Relaxed crystal structures

CuMg14AlO16 (Pmmm), relaxed in HSE06:
{"group": "Pmmm", "cell": {"a": 4.177, "b": 8.403, "c": 8.454}, "sites": [["Cu", "1a", 0, 0, 0], ["Mg", "1e", 0, 0.5, 0], ["Mg", "1g", 0, 0.5, 0.5], ["Mg", "2o", 0.5, 0.2472, 0], ["Mg", "2p", 0.5, 0.2496, 0.5], ["Mg", "2s", 0.5, 0, 0.2449], ["Mg", "2t", 0.5, 0.5, 0.248], ["Mg", "4u", 0, 0.2479, 0.2454], ["Al", "1c", 0, 0, 0.5], ["O", "1b", 0.5, 0, 0], ["O", "1d", 0.5, 0, 0.5], ["O", "1f", 0.5, 0.5, 0], ["O", "1h", 0.5, 0.5, 0.5], ["O", "2m", 0, 0.2624, 0], ["O", "2n", 0, 0.2364, 0.5], ["O", "2q", 0, 0, 0.2843], ["O", "2r", 0, 0.5, 0.2561], ["O", "4v", 0.5, 0.2486, 0.2508]]}

MgO (Fm-3m), relaxed in HSE06:
{"group": "Fm-3m", "cell": {"a": 4.202}, "sites": [["Mg", "4a", 0, 0, 0], ["O", "4b", 0.5, 0.5, 0.5]]}

MgGeN2 (I-42d), relaxed in HSE06:
{"group": "I-42d", "cell": {"a": 4.676, "c": 8.546}, "sites": [["Mg", "4a", 0, 0, 0], ["Ge", "4b", 0, 0, 0.5], ["N", "8d", 0.2898, 0.25, 0.125]]}

Mg3MoN4 (I-42m), relaxed in HSE06:
{"group": "I-42m", "cell": {"a": 4.708, "c": 9.231}, "sites": [["Mo", "2a", 0, 0, 0], ["Mg", "2b", 0, 0, 0.5], ["Mg", "4d", 0, 0.5, 0.25], ["N", "8i", 0.2268, 0.2268, 0.1156]]}

MgZrN2 (R-3m), relaxed in HSE06:
{"group": "R-3m", "cell": {"a": 3.204, "c": 15.342}, "sites": [["Mg", "3a", 0, 0, 0], ["Zr", "3b", 0, 0, 0.5], ["N", "6c", 0, 0, 0.2456]]}

MgGeN2 (Pna21), relaxed in HSE06:
{"group": "Pna2_1", "cell": {"a": 5.493, "b": 6.599, "c": 5.163}, "sites": [["Mg", "4a", 0.0848, 0.1234, 0], ["Ge", "4a", 0.0736, 0.6259, 0.0076], ["N", "4a", 0.0597, 0.6062, 0.3669], ["N", "4a", 0.1009, 0.1443, 0.4066]]}
